Relaxed surfaces of Sc2CoCuSn2 (P3m1)

Miller indices refer to the conventional cell with roughly a = 4.3 Å, c = 6.6 Å. A slab's termination, or an adsorbate's site, needn't be the most stable one. Unless it was free, the lattice is the bulk crystal's, which may come from another functional.

A (10-12) slab (5 Co, 5 Cu, 10 Sc and 10 Sn atoms), relaxed in PBEsol with the first 8 atoms held:
30
Lattice="4.3654 0 0 0 9.9672 0 0 0 25.8757" pbc="T T F"
Sn 2.183 6.237 11.036
Co 2.183 4.066 12.376
Sn 0 9.38 12.762
Sc 0 6.257 12.994
Sc 2.183 1.368 13.104
Cu 2.183 8.04 13.136
Sn 0 3.369 13.499
Co 0 1.198 14.84
Sn 0 5.116 7.705
Sc 0 2.085 8.095
Sc 2.183 7.019 8.187
Cu 2.183 4.024 8.43
Sn 0 9.139 8.401
Co 2.183 0.435 8.6
Co 0 6.933 9.743
Sn 2.183 2.308 10.312
Cu 0 0.875 10.556
Sc 0 4.263 10.635
Sc 2.183 9.044 10.584
Sn 2.183 6.512 15.216
Sc 2.183 3.439 15.382
Sc 0 8.465 15.518
Cu 0 5.209 15.68
Sn 2.183 0.479 15.965
Co 2.183 8.243 17.308
Sn 0 3.528 17.68
Sc 0 0.424 17.853
Cu 2.183 2.289 17.866
Sc 2.183 5.563 17.935
Sn 0 7.443 18.335

A (0001) slab (2 Co, 2 Cu, 4 Sc and 4 Sn atoms), relaxed in PBEsol with the first 6 atoms held:
12
Lattice="4.3654 0 0 -2.1827 3.7806 0 0 0 26.3546" pbc="T T F"
Sc 0 0 10.552
Cu 2.183 1.26 11.821
Sn 0 2.52 12.41
Sc 0 0 13.944
Co 0 2.52 15.15
Sn 2.183 1.26 15.548
Sc 0 0 7.558
Co 0 2.52 8.692
Sn 2.183 1.26 9.032
Sc 0 0 17.049
Cu 2.183 1.26 18.25
Sn 0 2.52 18.513

A (01-12) slab (5 Co, 5 Cu, 10 Sc and 10 Sn atoms), relaxed in PBEsol with the first 8 atoms held:
30
Lattice="4.3654 0 0 0 9.9672 0 0 0 26.0208" pbc="T T F"
Cu 2.183 7.633 11.181
Sn 2.183 9.929 12.376
Co 0 4.614 12.762
Sc 2.183 2.873 12.855
Sc 0 7.762 12.965
Sn 2.183 5.829 13.281
Cu 0 0.534 13.644
Sn 0 2.829 14.84
Sn 2.183 3.811 7.753
Sc 2.183 7.036 8.047
Sc 0 1.956 8.089
Co 0 8.818 8.189
Sn 2.183 9.951 8.174
Cu 0 4.819 8.625
Co 2.183 1.872 9.992
Sn 0 6.977 9.975
Sc 0 9.892 10.34
Sc 2.183 4.924 10.571
Sn 0 2.93 10.83
Sc 0 5.707 15.272
Co 2.183 7.47 15.272
Sc 2.183 0.672 15.385
Sn 0 8.675 15.796
Cu 2.183 3.489 16.055
Co 0 0.924 17.098
Sn 2.183 5.693 17.42
Sc 0 3.558 17.84
Cu 0 6.887 17.804
Sc 2.183 8.704 17.759
Sn 2.183 1.675 18.216

A (10-13) slab (6 Co, 6 Cu, 12 Sc and 12 Sn atoms), relaxed in PBEsol with the first 15 atoms held:
36
Lattice="4.3654 0 0 2.1827 13.0694 0 0 0 25.7876" pbc="T T F"
Sn 2.183 1.375 10.708
Cu 2.183 13.058 10.823
Co 4.365 6.017 11.207
Sc 4.365 3.23 11.413
Sn 2.183 5.121 12.178
Sc 2.183 8.053 12.227
Sn 2.183 11.163 12.587
Cu 4.365 9.777 12.702
Co 2.183 2.736 13.086
Sc 4.365 13.019 13.292
Sn 4.365 1.84 14.057
Sc 4.365 4.772 14.105
Sn 4.365 7.882 14.465
Cu 2.183 6.496 14.58
Co 2.183 12.525 14.964
Sc 4.365 9.762 7.857
Sn 2.183 11.734 8.221
Sc 4.365 1.587 8.547
Co 4.365 12.919 8.668
Sn 4.365 4.704 8.783
Cu 2.183 3.476 9.262
Co 2.183 9.408 9.351
Sc 2.183 6.542 9.464
Sn 4.365 8.375 10.333
Sc 4.365 11.286 10.417
Sc 2.183 9.698 15.09
Sc 2.183 1.582 15.926
Sn 4.365 11.564 15.852
Sn 2.183 4.549 16.303
Cu 4.365 3.225 16.452
Co 4.365 9.231 16.885
Sc 4.365 6.418 16.968
Sn 2.183 8.13 17.68
Sn 4.365 0.926 17.777
Sc 2.183 11.016 17.784
Cu 4.365 12.788 18.136
